Relaxed structures: Al0.0625Ga0.9375As/Al0.125Ga0.875As0.8125Sb0.1875 on GaAs(001)

Each layer is strained to the substrate's lattice, and an alloy is one quasirandom cell.

A superlattice of the two layers (Al6As43Ga42Sb5), relaxed in r2SCAN:
96
Lattice="7.9917 0 0 0 7.9917 0 0 0 34.4142" pbc="T T T"
Al 0.003 0.008 0.648
Ga 3.988 0.09 0.739
Ga 7.967 3.993 0.678
Ga 4.018 3.912 0.771
As 1.973 0.02 2.111
As 6.015 0.02 2.106
As 1.976 3.979 2.11
As 6.015 3.977 2.153
Ga 1.973 2 3.546
Ga 1.998 5.994 3.507
Ga 5.993 6.004 3.52
Ga 6.016 1.988 3.558
As 3.992 1.996 4.935
As 0.003 5.997 4.933
As 3.993 5.996 4.928
As 0.002 1.995 4.979
Ga 3.993 -0.001 6.349
Ga 3.995 3.997 6.345
Ga 0 4.006 6.36
Ga 0.002 7.982 6.364
As 2.002 3.999 7.764
As 5.989 3.999 7.765
As 2.001 7.988 7.765
As 5.99 7.988 7.766
Ga 1.998 1.997 9.172
Ga 5.993 1.999 9.175
Ga 1.999 5.995 9.175
Ga 5.992 5.993 9.179
As 0.003 1.992 10.589
As 3.993 1.994 10.587
As 0.003 5.999 10.589
As 3.993 5.997 10.586
Ga 0.01 3.996 11.99
Ga 3.985 3.998 11.986
Ga 3.996 7.989 12.005
Al 7.991 7.991 12.01
As 2.003 3.999 13.42
As 5.987 3.999 13.373
As 2 7.987 13.421
As 5.991 7.987 13.422
Ga 2.011 1.996 14.829
Ga 5.977 2.025 14.797
Ga 2.003 5.995 14.846
Ga 5.991 5.964 14.814
As 7.974 2.015 16.194
As 7.978 5.972 16.242
As 4.01 2.014 16.25
As 4.013 5.976 16.254
Al 7.889 0.022 17.581
Ga 4.085 7.99 17.641
Ga 0.009 3.968 17.662
Ga 3.991 3.996 17.704
Sb 1.975 0.02 19.125
As 6.019 0.028 19.126
As 1.979 3.968 19.129
As 6.016 3.972 19.081
Ga 6.071 5.967 20.473
Al 6.001 2.03 20.568
Ga 1.895 5.902 20.591
Ga 2.002 2.079 20.685
As 7.959 2.036 22.045
As 4.039 2.056 22.049
Sb 4.02 5.972 22.036
As 7.943 5.958 22.037
Ga 7.914 0.002 23.413
Ga 4.096 0.104 23.49
Ga 7.975 3.994 23.521
Ga 4.007 3.929 23.604
Sb 1.991 0.008 24.966
As 6.021 0.016 24.964
As 1.981 3.977 24.981
As 6.009 3.984 24.969
Ga 6.008 2.018 26.39
Ga 5.996 5.975 26.374
Ga 1.986 2.078 26.498
Ga 2.003 5.902 26.475
As 7.956 2.031 27.847
As 4.032 5.96 27.85
As 7.961 5.955 27.846
As 4.032 2.029 27.851
Al 7.895 0.008 29.186
Ga 4.081 7.988 29.225
Ga 4.024 3.996 29.325
Ga 7.963 3.978 29.308
Sb 1.982 0.012 30.724
As 6.015 0.024 30.718
As 1.984 3.968 30.719
As 6.007 3.979 30.76
Ga 6.07 6.002 32.117
Al 5.998 1.997 32.199
Ga 1.902 5.89 32.187
Ga 2.004 2.081 32.275
As 4.019 2.018 33.666
As 7.975 2.013 33.653
Sb 4.004 5.979 33.661
As 7.966 5.982 33.654
